Relaxed structures: Cu(111) on SrO-ended SrTiO3(001) (cubic perovskite structure)

The metal film is strained to fit the substrate, and the learned potential PET-MAD placed it. DFT then relaxed the substrate's upper half and the film's two nearest planes, with the rest of the film rigid.

The substrate's slab alone (45 O, 15 Sr and 15 Ti atoms), relaxed in r2SCAN+rVV10:
75
Lattice="3.8971 7.7941 0 -7.7941 3.8971 0 0 0 29.9774" pbc="T T F"
O -0.046 1.911 5.501
O -5.888 3.857 5.5
O -1.991 3.857 5.5
O 1.906 3.857 5.5
O -3.943 5.808 5.501
O -0.046 5.808 5.501
O -1.991 7.754 5.5
O 1.906 7.754 5.5
O -3.943 9.705 5.501
O -0.046 9.705 5.501
Ti -1.901 1.997 5.595
Ti -5.798 5.894 5.595
Ti -1.901 5.894 5.595
Ti 1.996 5.894 5.595
Ti -1.901 9.791 5.595
Sr -7.781 3.912 7.338
Sr -3.884 3.912 7.338
Sr 0.014 3.912 7.338
Sr -3.884 7.809 7.338
Sr 0.014 7.809 7.338
O -1.96 1.939 7.431
O -5.857 5.836 7.431
O -1.96 5.836 7.431
O 1.937 5.836 7.431
O -1.96 9.733 7.431
O -3.897 1.949 9.405
Ti -1.949 1.949 9.405
O 0 1.949 9.405
O -5.846 3.897 9.405
O -1.949 3.897 9.405
O 1.949 3.897 9.405
Ti -5.846 5.846 9.405
O -3.897 5.846 9.405
Ti -1.949 5.846 9.405
O 0 5.846 9.405
Ti 1.949 5.846 9.405
O -1.949 7.794 9.405
O 1.949 7.794 9.405
O -3.897 9.743 9.405
Ti -1.949 9.743 9.405
O -1.95 1.948 11.322
Sr -3.898 3.896 11.27
Sr -0.001 3.896 11.27
O -5.847 5.845 11.322
O -1.95 5.845 11.322
O 1.948 5.845 11.322
Sr -3.898 7.793 11.27
Sr -0.001 7.793 11.27
Sr 3.896 7.793 11.27
O -1.95 9.742 11.322
O -3.898 1.948 13.283
Ti -1.949 1.948 13.334
O -0.001 1.948 13.283
O -5.846 3.897 13.283
O -1.949 3.897 13.283
O 1.948 3.897 13.283
Ti -5.846 5.845 13.334
O -3.898 5.845 13.283
Ti -1.949 5.845 13.334
O -0.001 5.845 13.283
Ti 1.948 5.845 13.334
O -1.949 7.794 13.283
O 1.948 7.794 13.283
O -3.898 9.742 13.283
Ti -1.949 9.742 13.334
Sr -3.898 3.896 15.027
Sr -0.001 3.896 15.027
Sr -3.898 7.793 15.027
Sr -0.001 7.793 15.027
Sr 3.896 7.793 15.027
O -1.949 1.948 15.232
O -5.846 5.846 15.232
O -1.949 5.846 15.232
O 1.948 5.846 15.232
O -1.949 9.743 15.232

The strained film alone (60 Cu atoms), relaxed in r2SCAN+rVV10:
60
Lattice="3.8971 7.7941 0 -7.7941 3.8971 0 0 0 29.9774" pbc="T T F"
Cu -2.06 1.642 17.448
Cu 0.278 2.422 17.448
Cu -3.878 3.201 17.448
Cu -1.54 3.98 17.448
Cu -5.697 4.76 17.448
Cu 0.798 4.76 17.448
Cu -3.359 5.539 17.448
Cu -1.021 6.319 17.448
Cu -5.178 7.098 17.448
Cu 1.318 7.098 17.448
Cu -2.839 7.877 17.448
Cu 3.656 7.877 17.448
Cu -0.501 8.657 17.448
Cu -4.658 9.436 17.448
Cu -2.32 10.216 17.448
Cu -3.438 1.879 19.55
Cu -1.1 2.658 19.55
Cu -5.257 3.438 19.55
Cu 1.238 3.438 19.55
Cu -2.918 4.217 19.55
Cu -7.075 4.996 19.55
Cu -0.58 4.996 19.55
Cu -4.737 5.776 19.55
Cu 1.758 5.776 19.55
Cu -2.399 6.555 19.55
Cu -0.061 7.335 19.55
Cu -4.217 8.114 19.55
Cu 2.278 8.114 19.55
Cu -1.879 8.893 19.55
Cu -3.698 10.452 19.55
Cu -0.66 1.339 21.654
Cu -2.478 2.898 21.654
Cu -6.635 3.678 21.654
Cu -0.14 3.678 21.654
Cu -4.297 4.457 21.654
Cu 2.198 4.457 21.654
Cu -1.959 5.236 21.654
Cu -6.116 6.016 21.654
Cu 0.379 6.016 21.654
Cu -3.777 6.795 21.654
Cu 2.718 6.795 21.654
Cu -1.439 7.575 21.654
Cu 0.899 8.354 21.654
Cu -3.258 9.134 21.654
Cu -0.919 9.913 21.654
Cu -2.045 1.599 23.71
Cu 0.293 2.379 23.71
Cu -3.864 3.158 23.71
Cu -1.526 3.937 23.71
Cu -5.683 4.717 23.71
Cu 0.813 4.717 23.71
Cu -3.344 5.496 23.71
Cu -1.006 6.276 23.71
Cu -5.163 7.055 23.71
Cu 1.332 7.055 23.71
Cu -2.825 7.835 23.71
Cu 3.67 7.835 23.71
Cu -0.486 8.614 23.71
Cu -4.643 9.393 23.71
Cu -2.305 10.173 23.71
